Relaxed point defects in Cu2ZnSnSeTe3 (P1)

Each is one defect in a periodic cell, named by the atoms that it adds and removes. Nearby atoms may have rearranged, and its site needn't be the most stable one. Unless it was free, the lattice is the bulk crystal's, which may come from another functional.

Cu in place of one Te atom (Cu13Se6Sn6Te17Zn6, charge -1), relaxed in r2SCAN+rVV10:
48
Lattice="-8.9786 3.0216 5.9689 -8.989 3.0039 -5.9756 0.0244 -11.9778 -0.0175" pbc="T T T"
Cu -8.862 -2.945 -5.536
Se -7.526 -7.52 -4.491
Te -10.354 1.508 -4.473
Te -10.425 -4.401 -4.265
Se -7.472 -1.495 -4.331
Zn -5.97 -8.774 -3.077
Cu -8.861 -6.111 -3.07
Zn -12.055 2.983 -3.135
Zn -12.227 -2.882 -2.98
Zn -5.882 -2.915 -2.993
Cu -8.846 0.027 -3.025
Te -10.539 -7.41 -1.636
Te -7.339 -4.653 -1.618
Te -10.527 -1.335 -1.633
Te -13.439 1.331 -1.608
Te -7.289 1.432 -1.573
Te -4.379 -7.225 -1.548
Te -13.521 -4.612 -1.53
Te -4.33 -1.525 -1.447
Cu -11.953 -5.993 -0.058
Sn -2.647 -3.487 -0.146
Sn -8.989 -3.034 -0.073
Sn -15.189 -2.762 -0.094
Sn -2.975 -9.052 0.028
Cu -17.797 -5.931 0.039
Cu -11.875 0.116 0.005
Cu -5.745 0.091 -0.03
Sn -9.009 2.928 0.043
Sn -15.01 2.983 -0.008
Cu -5.855 -5.878 0.1
Se -10.57 -4.589 1.328
Te -7.373 -1.286 1.392
Se -10.566 1.417 1.535
Se -4.58 1.467 1.548
Te -13.314 -7.412 1.582
Te -7.343 -7.377 1.586
Se -4.58 -4.46 1.553
Te -13.229 -1.421 1.566
Cu -11.741 -3.085 2.765
Cu -6.035 -2.955 2.796
Cu -5.963 -9.1 2.929
Zn -9.121 -5.834 2.883
Zn -9.294 -0.273 2.907
Cu -11.865 2.892 2.926
Te -8.041 -3.819 4.203
Te -7.69 1.477 4.324
Te -10.332 -7.617 4.381
Cu -10.104 -2.079 4.375

Cu in place of one Te atom (Cu13Se6Sn6Te17Zn6, charge -3), relaxed in r2SCAN+rVV10:
48
Lattice="-8.9786 3.0216 5.9689 -8.989 3.0039 -5.9756 0.0244 -11.9778 -0.0175" pbc="T T T"
Cu -8.807 -2.913 -5.871
Se -7.67 -7.583 -4.628
Te -10.331 -4.395 -4.399
Se -7.538 -1.5 -4.384
Te -10.35 1.536 -4.366
Zn -5.438 -2.688 -3.583
Zn -6.158 -8.787 -3.171
Cu -8.791 -6.051 -3.119
Zn -12.003 -2.924 -2.981
Cu -8.997 -0.086 -2.867
Zn -12.022 3.008 -2.922
Te -4.666 -6.937 -2.002
Te -7.008 -4.601 -1.99
Te -10.454 -7.308 -1.581
Te -13.419 -4.64 -1.586
Te -4.572 -1.286 -1.477
Te -7.376 1.421 -1.535
Te -13.395 1.264 -1.387
Te -10.859 -1.235 -1.288
Sn -8.894 -3.053 -0.332
Sn -3.262 -8.928 -0.055
Cu -11.875 -5.906 0.04
Cu -5.888 -5.773 0.001
Sn -3.076 -3.043 0.041
Cu -0.033 -0.003 -0.012
Sn -15.097 3.04 -0.034
Sn -9.101 2.913 0.119
Sn -14.783 -2.914 0.209
Cu -5.939 0.131 0.165
Cu -12.625 -0.297 0.715
Se -10.382 -4.547 1.367
Te -7.246 -7.391 1.472
Te -7.413 -1.459 1.533
Se -10.787 1.333 1.49
Te -13.366 -7.369 1.563
Se -4.589 -4.538 1.57
Se -4.548 1.322 1.692
Cu -13.689 -1.91 2.266
Cu -11.522 -3.076 2.793
Zn -9.141 0.081 2.822
Cu -5.881 -9.068 2.865
Zn -8.948 -5.914 2.904
Cu -11.897 2.944 2.919
Cu -5.912 -3.016 2.956
Te -7.638 1.672 4.307
Te -10.4 -7.537 4.353
Te -7.481 -4.393 4.445
Te -10.343 -1.605 4.45

Cu in place of one Sn atom (Cu13Se6Sn5Te18Zn6, charge -3), relaxed in r2SCAN+rVV10:
48
Lattice="-8.9786 3.0216 5.9689 -8.989 3.0039 -5.9756 0.0244 -11.9778 -0.0175" pbc="T T T"
Cu -8.839 -8.84 -5.858
Se -7.492 -7.428 -4.512
Te -10.342 -4.4 -4.404
Se -7.556 -1.57 -4.444
Te -10.362 1.584 -4.4
Zn -5.945 -3.008 -3.152
Zn -6.154 -8.829 -3.121
Cu -8.884 -6.093 -3.093
Cu -8.882 -0.074 -3.068
Zn -12.126 -3.001 -3.001
Zn -12.067 3.098 -3.04
Te -10.582 -7.284 -1.566
Te -4.545 -7.34 -1.595
Te -7.396 -4.631 -1.603
Te -10.554 -1.353 -1.591
Te -4.574 -1.374 -1.571
Te -13.389 1.356 -1.571
Te -7.398 1.369 -1.568
Te -13.52 -4.481 -1.452
Sn -3.032 -9.026 0.023
Cu -11.951 -5.82 0.021
Sn -3.04 -3.076 0.016
Sn -9.028 -3.043 0.016
Cu -17.806 0.05 0.018
Sn -15.012 2.968 0.026
Sn -9.045 2.989 0.017
Cu -5.914 -5.917 0.06
Cu -15.043 -3.057 0.055
Cu -11.931 0.03 0.103
Cu -5.92 0.075 0.07
Te -13.452 -1.558 1.418
Se -10.573 -4.527 1.529
Se -4.595 -4.534 1.542
Se -10.59 1.449 1.514
Te -13.346 -7.363 1.577
Te -7.354 -7.396 1.609
Te -7.362 -1.409 1.587
Se -4.609 1.455 1.553
Cu -11.905 -2.984 2.855
Zn -9.077 0.099 2.94
Cu -11.894 2.946 2.914
Cu -5.834 -8.994 2.959
Zn -8.996 -5.77 2.999
Cu -5.951 -3.101 2.963
Te -10.364 -7.596 4.39
Te -10.364 -1.659 4.411
Te -7.554 1.674 4.424
Te -7.404 -4.477 4.52

Cu in place of one Sn atom (Cu13Se6Sn5Te18Zn6, charge -1), relaxed in r2SCAN+rVV10:
48
Lattice="-8.9786 3.0216 5.9689 -8.989 3.0039 -5.9756 0.0244 -11.9778 -0.0175" pbc="T T T"
Cu -8.859 -8.835 -5.868
Se -7.527 -7.405 -4.539
Te -10.361 -4.397 -4.394
Se -7.563 -1.56 -4.45
Te -10.35 1.58 -4.403
Zn -6.134 -8.814 -3.146
Cu -8.908 -6.108 -3.104
Zn -5.962 -3 -3.149
Cu -8.885 -0.074 -3.061
Zn -12.071 3.079 -3.06
Zn -12.119 -2.999 -2.978
Te -10.596 -7.295 -1.578
Te -4.565 -7.326 -1.6
Te -7.402 -4.644 -1.61
Te -4.57 -1.368 -1.581
Te -10.558 -1.342 -1.582
Te -7.399 1.37 -1.575
Te -13.386 1.336 -1.538
Te -13.539 -4.5 -1.433
Sn -3.035 -9.025 0.009
Cu -11.926 -5.827 0.033
Sn -3.039 -3.071 0.022
Sn -9.013 -3.042 0.002
Cu -17.826 0.039 0.029
Sn -15.025 2.976 0.019
Sn -9.033 2.997 0.019
Cu -5.917 -5.902 0.064
Cu -15.017 -3.051 0.073
Cu -11.913 0.036 0.123
Cu -5.918 0.06 0.068
Te -13.443 -1.545 1.423
Se -10.561 -4.524 1.529
Se -10.579 1.46 1.517
Se -4.612 1.452 1.54
Te -13.348 -7.356 1.561
Te -7.336 -7.403 1.605
Se -4.588 -4.541 1.554
Te -7.354 -1.425 1.604
Cu -11.902 -3.007 2.858
Zn -9.07 0.101 2.944
Cu -11.897 2.953 2.903
Cu -5.83 -9.002 2.959
Zn -8.972 -5.788 2.995
Cu -5.929 -3.092 2.967
Te -10.37 -7.598 4.381
Te -10.374 -1.668 4.409
Te -7.561 1.682 4.417
Te -7.405 -4.455 4.543

Cu in place of one Sn atom (Cu13Se6Sn5Te18Zn6, charge -2, atomic moments summing to 0.8 μB), relaxed in r2SCAN+rVV10:
48
Lattice="-8.9786 3.0216 5.9689 -8.989 3.0039 -5.9756 0.0244 -11.9778 -0.0175" pbc="T T T"
Cu -8.855 -8.841 -5.865
Se -7.518 -7.414 -4.531
Te -10.353 -4.397 -4.4
Se -7.558 -1.565 -4.445
Te -10.356 1.579 -4.402
Zn -6.149 -8.815 -3.133
Cu -8.903 -6.105 -3.099
Zn -5.953 -3.003 -3.146
Cu -8.881 -0.073 -3.063
Zn -12.068 3.085 -3.054
Zn -12.121 -2.996 -2.987
Te -10.59 -7.295 -1.571
Te -4.552 -7.336 -1.597
Te -7.404 -4.637 -1.609
Te -4.569 -1.37 -1.574
Te -10.552 -1.348 -1.585
Te -13.388 1.35 -1.554
Te -7.401 1.375 -1.571
Te -13.527 -4.489 -1.446
Sn -3.034 -9.028 0.015
Cu -11.938 -5.828 0.03
Sn -3.042 -3.072 0.021
Sn -9.023 -3.044 0.008
Cu -17.819 0.045 0.023
Sn -15.021 2.971 0.024
Sn -9.043 2.992 0.019
Cu -5.915 -5.907 0.058
Cu -15.023 -3.054 0.068
Cu -11.918 0.037 0.111
Cu -5.921 0.066 0.068
Te -13.441 -1.545 1.421
Se -10.564 -4.529 1.531
Se -4.592 -4.537 1.547
Se -10.584 1.456 1.518
Se -4.609 1.453 1.543
Te -13.353 -7.361 1.573
Te -7.34 -7.403 1.603
Te -7.359 -1.419 1.597
Cu -11.899 -2.997 2.854
Zn -9.072 0.102 2.944
Cu -11.895 2.951 2.909
Cu -5.829 -9.002 2.958
Zn -8.978 -5.785 2.995
Cu -5.939 -3.093 2.965
Te -10.367 -7.597 4.383
Te -10.371 -1.66 4.41
Te -7.555 1.677 4.421
Te -7.404 -4.464 4.535

Zn in place of one Se atom (Cu12Se5Sn6Te18Zn7, charge -2), loosely relaxed in r2SCAN+rVV10:
48
Lattice="-8.9786 3.0216 5.9689 -8.989 3.0039 -5.9756 0.0244 -11.9778 -0.0175" pbc="T T T"
Cu -8.958 -2.885 -5.97
Se -7.579 -1.538 -4.496
Te -10.329 -4.418 -4.398
Te -9.864 2.037 -4.402
Zn -8.064 -7.836 -3.79
Zn -5.994 -2.989 -3.192
Cu -8.833 0.02 -3.113
Zn -11.905 3.068 -3.105
Zn -12.156 -2.929 -3.05
Zn -6.105 -8.933 -2.792
Cu -9.165 -5.912 -2.733
Te -10.547 -1.308 -1.698
Te -4.473 -7.348 -1.574
Te -7.38 -4.619 -1.591
Te -4.539 -1.509 -1.584
Te -13.343 1.345 -1.649
Te -13.409 -4.612 -1.537
Te -10.669 -7.35 -1.371
Te -7.363 1.211 -1.375
Cu -17.535 -5.532 -0.207
Sn -2.982 -9.063 0.007
Cu -5.975 -6.033 -0.002
Sn -15.567 -3.557 0.049
Sn -8.998 -2.959 -0.03
Cu -11.974 -0.046 0.04
Sn -14.972 2.955 -0.011
Cu -5.8 -0.111 0.133
Sn -9.064 2.86 0.093
Cu -11.985 -5.813 0.188
Sn -3.019 -2.947 0.416
Te -13.586 -1.655 1.337
Se -4.752 -4.726 1.544
Se -10.557 -4.418 1.497
Se -10.672 1.355 1.52
Se -4.512 1.387 1.515
Te -7.374 -7.449 1.579
Te -13.425 -7.337 1.644
Te -7.363 -1.441 1.667
Cu -5.766 -9.065 2.847
Cu -11.937 -2.918 2.833
Zn -9.029 -5.753 2.871
Cu -5.898 -3.145 2.943
Cu -11.948 2.883 2.898
Zn -9.138 0.06 2.991
Te -10.375 -7.566 4.257
Te -7.47 1.647 4.326
Te -7.537 -4.365 4.456
Te -10.531 -1.537 4.471

Zn in place of one Se atom (Cu12Se5Sn6Te18Zn7, charge -4), loosely relaxed in r2SCAN+rVV10:
48
Lattice="-8.9786 3.0216 5.9689 -8.989 3.0039 -5.9756 0.0244 -11.9778 -0.0175" pbc="T T T"
Te -10.25 -4.333 -4.454
Te -9.727 2.065 -4.394
Se -7.971 -1.876 -4.235
Zn -8.002 -7.812 -3.835
Zn -6.145 -3.076 -3.162
Zn -11.85 3.061 -3.202
Zn -12.06 -2.854 -3.072
Cu -8.86 0.007 -3.041
Zn -6.009 -8.883 -2.824
Cu -9.087 -5.877 -2.815
Te -4.598 -1.492 -1.72
Te -13.257 1.429 -1.741
Te -13.378 -4.559 -1.632
Te -10.602 -1.229 -1.571
Te -10.662 -7.275 -1.468
Te -4.433 -7.283 -1.547
Te -7.361 -4.697 -1.46
Te -7.312 1.254 -1.414
Cu -17.505 -5.577 -0.305
Sn -8.954 -2.904 -0.054
Sn -2.933 -9.041 0.025
Sn -15.577 -3.578 -0.011
Sn -9.062 2.918 -0.002
Cu -5.918 -6.083 0.105
Cu -11.913 -5.696 0.092
Cu -5.801 -0.14 0.079
Cu -12.047 0.065 0.079
Sn -3.004 -2.829 0.334
Sn -15.022 2.751 0.259
Te -13.659 -1.62 1.301
Se -4.493 1.35 1.449
Se -4.65 -4.663 1.508
Se -10.523 -4.34 1.461
Se -10.634 1.437 1.501
Te -7.381 -7.487 1.596
Te -13.317 -7.145 1.601
Te -7.331 -1.417 1.669
Cu -5.702 -9.108 2.806
Zn -9.037 -5.744 2.823
Cu -11.974 -2.864 2.769
Cu -11.986 2.952 2.822
Cu -5.81 -3.109 2.91
Zn -9.061 0.186 2.986
Te -10.355 -7.558 4.224
Te -7.329 1.597 4.339
Te -7.494 -4.358 4.371
Te -10.543 -1.445 4.361
Cu -8.978 -2.845 5.769

Zn in place of one Te atom (Cu12Se6Sn6Te17Zn7, charge -2), relaxed in r2SCAN+rVV10:
48
Lattice="-8.9786 3.0216 5.9689 -8.989 3.0039 -5.9756 0.0244 -11.9778 -0.0175" pbc="T T T"
Cu -8.892 -8.947 -5.873
Se -7.668 -1.61 -4.606
Se -7.571 -7.6 -4.373
Te -10.366 -4.363 -4.427
Te -10.303 1.547 -4.281
Zn -5.961 -2.743 -3.19
Cu -8.852 -5.995 -3.07
Zn -12.104 -2.824 -3.109
Zn -6.03 -9.042 -2.982
Cu -8.763 -0.13 -3.023
Zn -11.902 3.156 -2.942
Zn -4.878 -0.976 -2.006
Te -13.452 -4.556 -1.639
Te -7.308 -4.521 -1.627
Te -10.519 -1.348 -1.574
Te -13.389 1.363 -1.597
Te -4.58 -7.349 -1.541
Te -10.593 -7.099 -1.523
Te -6.927 0.902 -1.533
Sn -9.014 2.808 -0.296
Cu -0.15 -5.846 -0.091
Sn -3.038 -9.037 0.042
Sn -9.033 -3.073 0.025
Sn -15.116 -3.019 -0.003
Sn -3.473 -2.434 0.003
Sn -15.071 2.933 -0.036
Cu -5.959 -5.875 0.087
Cu -11.958 -5.684 0.078
Cu -11.923 0.058 0.06
Cu -5.562 -0.247 0.308
Te -13.33 -7.365 1.447
Te -7.454 -7.446 1.474
Se -4.592 -4.455 1.472
Te -13.407 -1.433 1.547
Se -10.585 1.438 1.504
Se -10.62 -4.457 1.617
Te -7.375 -1.478 1.648
Se -4.512 1.428 1.623
Cu -11.866 3.002 2.7
Cu -5.93 -9.023 2.828
Zn -9.11 -5.994 2.872
Cu -5.936 -3.161 2.977
Cu -11.918 -2.942 3.01
Zn -9.153 0.093 2.956
Te -10.473 -7.735 4.42
Te -7.722 -4.337 4.379
Te -7.565 1.674 4.372
Te -10.669 -1.305 4.52

Zn in place of one Te atom (Cu12Se6Sn6Te17Zn7, charge -4), loosely relaxed in r2SCAN+rVV10:
48
Lattice="-8.9786 3.0216 5.9689 -8.989 3.0039 -5.9756 0.0244 -11.9778 -0.0175" pbc="T T T"
Cu -8.973 -8.931 -5.98
Te -10.433 -4.312 -4.564
Se -7.646 -7.571 -4.539
Se -7.54 -1.466 -4.454
Te -10.434 1.618 -4.4
Cu -8.913 -5.995 -3.233
Zn -6.093 -8.807 -3.071
Zn -12.126 -2.905 -3.107
Cu -8.838 0.074 -3.084
Zn -12.051 3.12 -2.979
Zn -5.99 -2.709 -2.936
Te -4.531 -7.074 -1.806
Te -7.354 -4.596 -1.723
Te -10.515 -1.312 -1.69
Te -10.443 -7.284 -1.644
Te -13.436 -4.578 -1.541
Te -13.405 1.394 -1.544
Te -7.419 1.514 -1.502
Te -4.636 -1.249 -1.281
Sn -2.806 -3.204 -0.188
Sn -3.262 -9.147 -0.081
Sn -8.98 -3.014 -0.11
Cu -11.798 0.118 -0.118
Cu -11.867 -5.921 -0.026
Cu -5.772 -5.703 -0.012
Sn -15.014 3.085 -0.026
Cu -17.687 0.014 0.154
Cu -6.048 0.224 0.221
Sn -14.864 -2.92 0.275
Sn -9.209 2.911 0.32
Te -7.127 -7.32 1.418
Se -10.417 -4.6 1.396
Se -4.521 -4.394 1.528
Te -13.296 -7.336 1.587
Te -7.47 -1.396 1.599
Te -13.055 -1.08 1.727
Se -4.762 1.365 1.848
Se -11.005 1.013 1.961
Cu -11.794 -3.126 2.589
Zn -8.839 -5.957 2.839
Cu -5.926 -3 2.892
Cu -6.041 -9.02 3.023
Cu -12.041 2.918 3.031
Zn -9.351 -0.346 3.124
Te -10.291 -7.609 4.208
Te -7.804 1.512 4.339
Te -7.459 -4.354 4.426
Zn -10.316 -2.333 4.371

Zn in place of one Sn atom (Cu12Se6Sn5Te18Zn7, charge -2), relaxed in r2SCAN+rVV10:
48
Lattice="-8.9786 3.0216 5.9689 -8.989 3.0039 -5.9756 0.0244 -11.9778 -0.0175" pbc="T T T"
Cu -8.855 -8.863 -5.885
Se -7.509 -7.463 -4.496
Te -10.348 -4.402 -4.395
Se -7.562 -1.558 -4.436
Te -10.364 1.582 -4.4
Zn -6.117 -8.846 -3.1
Cu -8.878 -6.076 -3.087
Zn -5.982 -2.987 -3.119
Cu -8.887 -0.068 -3.065
Zn -12.109 -2.971 -3.006
Zn -12.066 3.1 -3.043
Te -10.554 -7.3 -1.57
Te -4.546 -7.341 -1.58
Te -7.4 -4.627 -1.584
Te -4.571 -1.368 -1.569
Te -10.546 -1.35 -1.584
Te -13.388 1.367 -1.571
Te -7.406 1.374 -1.567
Te -13.481 -4.531 -1.488
Sn -3.03 -9.028 0.025
Cu -11.923 -5.848 0.037
Zn -15.045 -3.056 0.028
Sn -3.041 -3.066 0.016
Sn -9.028 -3.039 0.023
Cu -17.832 0.073 0.041
Sn -15.019 2.968 0.023
Sn -9.046 2.976 0.02
Cu -5.911 -5.911 0.066
Cu -11.919 0.051 0.084
Cu -5.921 0.076 0.07
Se -10.567 -4.526 1.533
Se -4.584 -4.533 1.538
Te -13.425 -1.511 1.459
Se -10.585 1.457 1.518
Se -4.603 1.456 1.546
Te -13.343 -7.375 1.574
Te -7.358 -7.403 1.593
Te -7.362 -1.413 1.588
Cu -5.858 -9.013 2.937
Cu -5.924 -3.084 2.947
Cu -11.906 -3.008 2.873
Zn -9.078 0.095 2.936
Cu -11.895 2.944 2.913
Zn -9.013 -5.812 2.979
Te -10.373 -7.602 4.392
Te -10.378 -1.648 4.407
Te -7.558 1.665 4.413
Te -7.452 -4.427 4.484

Sn in place of one Se atom (Cu12Se5Sn7Te18Zn6, charge -1, atomic moments summing to 0.7 μB), relaxed in r2SCAN+rVV10:
48
Lattice="-8.9786 3.0216 5.9689 -8.989 3.0039 -5.9756 0.0244 -11.9778 -0.0175" pbc="T T T"
Se -7.545 -1.532 -4.464
Te -10.337 -4.319 -4.426
Te -10.317 1.588 -4.446
Sn -7.865 -7.62 -4.265
Zn -6.011 -2.969 -3.129
Zn -12.104 -2.867 -3.082
Cu -8.873 -0.055 -3.081
Zn -12.014 3.082 -3.082
Zn -6.063 -8.981 -2.95
Cu -9.145 -5.928 -2.896
Te -4.519 -7.365 -1.605
Te -7.404 -4.659 -1.643
Te -13.347 -4.573 -1.579
Te -4.562 -1.401 -1.571
Te -10.524 -1.345 -1.614
Te -13.355 1.367 -1.604
Te -10.655 -7.332 -1.458
Te -7.415 1.277 -1.475
Sn -2.982 -9.002 0.014
Cu -5.943 -5.966 -0.014
Sn -8.955 -3.009 0.002
Cu -17.836 0.141 0.011
Cu -11.826 0.117 0.024
Sn -14.992 2.97 -0.007
Sn -9.025 2.961 0.035
Sn -15.092 -3.125 0.09
Sn -3.086 -3.085 0.1
Cu -5.843 0.032 0.105
Cu -11.947 -5.816 0.155
Se -4.696 -4.597 1.51
Se -10.522 -4.479 1.527
Te -13.292 -1.397 1.465
Se -10.556 1.467 1.529
Se -4.541 1.466 1.524
Te -13.357 -7.391 1.598
Te -7.333 -7.406 1.574
Te -7.352 -1.368 1.617
Cu -5.814 -9.014 2.889
Zn -9.004 -5.826 2.915
Cu -11.878 -2.999 2.887
Cu -5.887 -3.043 2.897
Cu -11.913 2.901 2.895
Zn -9.06 0.118 2.957
Te -10.41 -7.574 4.304
Te -7.484 -4.318 4.4
Te -10.405 -1.587 4.411
Te -7.498 1.68 4.37
Cu -8.969 -8.937 5.868

Sn in place of one Te atom (Cu12Se6Sn7Te17Zn6, charge -2), relaxed in r2SCAN+rVV10:
48
Lattice="-8.9786 3.0216 5.9689 -8.989 3.0039 -5.9756 0.0244 -11.9778 -0.0175" pbc="T T T"
Cu -8.952 -8.934 -5.913
Cu -8.876 -2.96 -5.893
Se -7.625 -7.541 -4.508
Te -10.388 -4.434 -4.431
Se -7.625 -1.512 -4.432
Te -10.405 1.573 -4.364
Zn -5.996 -2.898 -3.21
Zn -6.088 -8.805 -3.085
Cu -8.884 -6.053 -3.075
Zn -12.072 -2.95 -3.058
Cu -8.915 -0.035 -3.028
Zn -12.111 3.022 -2.968
Te -4.515 -7.161 -1.756
Te -7.362 -4.566 -1.673
Te -10.548 -7.331 -1.589
Te -13.451 -4.603 -1.56
Te -10.574 -1.36 -1.566
Te -7.397 1.405 -1.562
Te -4.595 -1.331 -1.542
Te -13.416 1.273 -1.488
Sn -3.225 -9.035 0.01
Cu -11.934 -5.911 0.027
Cu -5.893 -5.865 -0.032
Sn -9.053 -3.122 -0.006
Sn -3.071 -3.046 0.013
Sn -15.05 2.966 0.026
Sn -9.018 3.004 0.045
Cu -11.794 0.105 0.076
Cu -5.938 0.105 0.077
Sn -14.911 -2.911 0.168
Te -7.25 -7.378 1.532
Se -10.528 -4.67 1.535
Se -4.597 -4.548 1.521
Te -7.384 -1.447 1.536
Se -10.561 1.482 1.542
Te -13.365 -7.385 1.58
Sn -13.169 -1.37 1.72
Se -4.666 1.336 1.678
Cu -11.685 -3.064 2.82
Cu -5.91 -9.063 2.926
Cu -5.928 -3.074 2.909
Zn -9.042 0.069 2.907
Cu -11.912 2.942 2.931
Zn -8.999 -5.967 2.953
Te -10.415 -7.596 4.418
Te -7.537 -4.385 4.413
Te -10.346 -1.615 4.44
Te -7.598 1.657 4.425

Sn in place of one Cu atom (Cu11Se6Sn7Te18Zn6, charge +3), loosely relaxed in r2SCAN+rVV10:
48
Lattice="-8.9786 3.0216 5.9689 -8.989 3.0039 -5.9756 0.0244 -11.9778 -0.0175" pbc="T T T"
Cu -8.896 -8.905 -5.921
Cu -8.859 -2.958 -5.854
Se -7.614 -7.536 -4.445
Te -10.341 -4.393 -4.368
Se -7.571 -1.528 -4.431
Te -10.342 1.591 -4.375
Zn -6.134 -9.004 -3.182
Cu -8.89 -6.05 -3.072
Zn -12.058 -2.89 -3.056
Cu -8.883 -0.043 -3.071
Zn -6.127 -2.848 -2.951
Zn -12.065 3.102 -3.039
Te -10.527 -7.319 -1.594
Te -13.372 -4.648 -1.625
Te -7.396 -4.648 -1.585
Te -10.545 -1.316 -1.612
Te -4.562 -1.312 -1.57
Te -13.383 1.364 -1.584
Te -7.41 1.348 -1.55
Te -4.72 -7.487 -1.449
Sn -15.092 -3.136 -0.083
Sn -8.951 -2.938 -0.059
Cu -11.931 -5.934 0.012
Cu -11.835 0.134 0.022
Sn -15.023 2.956 -0.007
Sn -9.049 2.957 0.004
Sn -2.935 -9.109 0.097
Cu -5.941 -5.859 0.106
Sn -3.15 -2.953 0.127
Cu -5.916 0.084 0.082
Se -10.487 -4.632 1.411
Te -13.461 -1.289 1.418
Se -4.591 1.436 1.537
Se -10.583 1.486 1.528
Te -13.331 -7.421 1.55
Te -7.347 -7.427 1.56
Se -4.607 -4.545 1.562
Te -7.331 -1.408 1.605
Zn -9.009 0.183 2.832
Cu -5.891 -9.076 2.886
Cu -5.898 -3.056 2.925
Cu -11.897 2.943 2.901
Zn -8.995 -5.957 2.982
Sn -11.906 -3.028 2.953
Te -10.382 -7.646 4.377
Te -7.551 -4.317 4.395
Te -7.55 1.666 4.418
Te -10.268 -1.453 4.561

Sn in place of one Cu atom (Cu11Se6Sn7Te18Zn6, charge +2, atomic moments summing to 0.7 μB), relaxed in r2SCAN+rVV10:
48
Lattice="-8.9786 3.0216 5.9689 -8.989 3.0039 -5.9756 0.0244 -11.9778 -0.0175" pbc="T T T"
Cu -8.883 -8.904 -5.926
Cu -8.889 -2.96 -5.857
Se -7.59 -7.538 -4.445
Te -10.346 -4.405 -4.36
Se -7.621 -1.494 -4.448
Te -10.357 1.605 -4.386
Zn -6.118 -8.989 -3.13
Cu -8.882 -6.062 -3.068
Cu -8.931 -0.041 -3.069
Zn -12.066 3.084 -3.051
Zn -12.057 -2.893 -3.047
Zn -6.171 -2.795 -2.973
Te -10.526 -7.346 -1.609
Te -13.367 -4.62 -1.58
Te -7.364 -4.644 -1.616
Te -10.55 -1.334 -1.579
Te -4.578 -1.307 -1.56
Te -7.437 1.336 -1.556
Te -13.399 1.387 -1.593
Te -4.734 -7.493 -1.391
Sn -8.929 -2.985 -0.067
Cu -11.907 -5.957 0.004
Sn -15.074 -3.071 -0.044
Cu -11.843 0.162 0.008
Sn -15.031 2.969 0.002
Sn -9.039 2.965 0.02
Sn -2.96 -9.1 0.092
Cu -5.955 -5.835 0.129
Sn -3.135 -2.958 0.111
Cu -5.928 0.1 0.085
Se -10.306 -4.771 1.316
Te -13.54 -1.163 1.401
Se -4.585 1.427 1.548
Se -10.579 1.486 1.533
Te -7.301 -7.456 1.587
Te -13.331 -7.406 1.558
Se -4.599 -4.531 1.573
Te -7.345 -1.411 1.596
Sn -11.908 -3.094 2.816
Cu -5.838 -9.078 2.916
Cu -5.912 -3.052 2.93
Zn -9.026 0.161 2.861
Cu -11.905 2.94 2.904
Zn -8.952 -5.998 2.991
Te -10.391 -7.643 4.389
Te -7.567 -4.315 4.398
Te -7.544 1.673 4.403
Te -10.305 -1.464 4.554

Zn in place of one Cu atom (Cu23Se12Sn12Te36Zn13, charge +1), relaxed in r2SCAN+rVV10:
96
Lattice="8.9908 -9.0105 -5.9777 5.9625 5.9589 -11.9305 5.9834 5.9944 11.9584" pbc="T T T"
Te 13.384 -1.398 -13.503
Te 10.538 1.304 -13.485
Sn 14.886 -3.1 -11.901
Cu 12.04 0.025 -11.855
Sn 8.893 2.889 -11.905
Se 13.359 -4.592 -10.388
Te 10.592 -1.478 -10.357
Se 7.368 1.41 -10.384
Se 13.35 1.391 -10.377
Te 10.58 4.499 -10.363
Cu 12.048 -3.11 -9.017
Zn 8.887 0.039 -9.005
Zn 14.871 0.025 -8.991
Cu 6.049 2.885 -9.015
Cu 12.031 2.87 -9.012
Zn 8.85 5.976 -9.034
Te 10.41 -4.374 -7.536
Te 7.557 -1.668 -7.524
Te 13.533 -1.679 -7.52
Te 10.392 1.612 -7.528
Te 16.38 1.598 -7.521
Te 7.532 4.311 -7.511
Te 13.53 4.285 -7.515
Cu 9.057 -2.95 -5.894
Sn 5.918 -0.087 -5.929
Sn 11.899 -0.087 -5.924
Sn 17.889 -0.096 -5.922
Cu 9.045 3.041 -5.886
Cu 15.034 3.02 -5.872
Cu 3.06 3.053 -5.89
Sn 11.935 5.868 -5.885
Se 10.364 -7.582 -4.413
Te 7.61 -4.451 -4.392
Te 13.549 -4.438 -4.447
Se 4.384 -1.577 -4.421
Se 10.365 -1.58 -4.415
Se 16.354 -1.588 -4.412
Te 7.601 1.533 -4.388
Te 13.58 1.523 -4.375
Se 10.357 4.408 -4.411
Se 16.342 4.39 -4.397
Te 7.58 7.523 -4.377
Te 13.584 7.514 -4.353
Cu 3.069 -0.095 -3.053
Cu 9.058 -6.089 -3.049
Zn 5.9 -2.944 -3.03
Zn 11.86 -2.933 -3.002
Cu 9.052 -0.096 -3.042
Cu 15.045 -0.104 -3.04
Zn 11.877 3.041 -3.018
Zn 17.859 3.018 -3.01
Zn 5.897 3.051 -3.045
Cu 9.05 5.898 -3.044
Cu 15.035 5.869 -3.02
Zn 11.868 9.018 -2.998
Te 10.543 -4.659 -1.552
Te 7.415 -1.366 -1.562
Te 13.397 -1.364 -1.568
Te 4.567 1.337 -1.568
Te 7.4 4.635 -1.575
Te 10.539 1.33 -1.54
Te 16.528 1.314 -1.535
Te 13.387 4.608 -1.543
Te 10.529 7.316 -1.532
Sn 8.909 -3.071 0.047
Sn 2.887 2.88 0.015
Sn 8.928 2.963 0.027
Cu 12.038 -5.913 0.094
Sn 14.858 -3.058 0.079
Cu 0.073 0.063 0.074
Cu 6.045 0.053 0.069
Cu 12.05 0.054 0.086
Sn 14.89 2.904 0.057
Cu 12.041 6.046 0.092
Cu 6.07 6.065 0.07
Se 7.413 1.397 1.537
Se 13.364 -4.584 1.577
Te 10.607 -1.46 1.58
Se 13.362 1.413 1.568
Te 10.606 4.54 1.6
Te 10.576 10.517 1.608
Cu 12.055 -3.089 2.937
Cu 12.054 2.902 2.937
Zn 8.903 6.071 2.924
Zn 8.935 0.033 2.985
Zn 14.877 0.042 2.955
Zn 6.039 2.894 2.951
Te 13.548 -1.664 4.432
Te 10.426 1.628 4.423
Te 10.396 7.615 4.431
Te 4.36 1.576 4.469
Te 7.58 4.386 4.477
Sn 11.915 -0.081 6.033
Cu 9.069 3.026 6.073
Te 7.599 7.541 7.57
Te 7.416 4.639 10.391
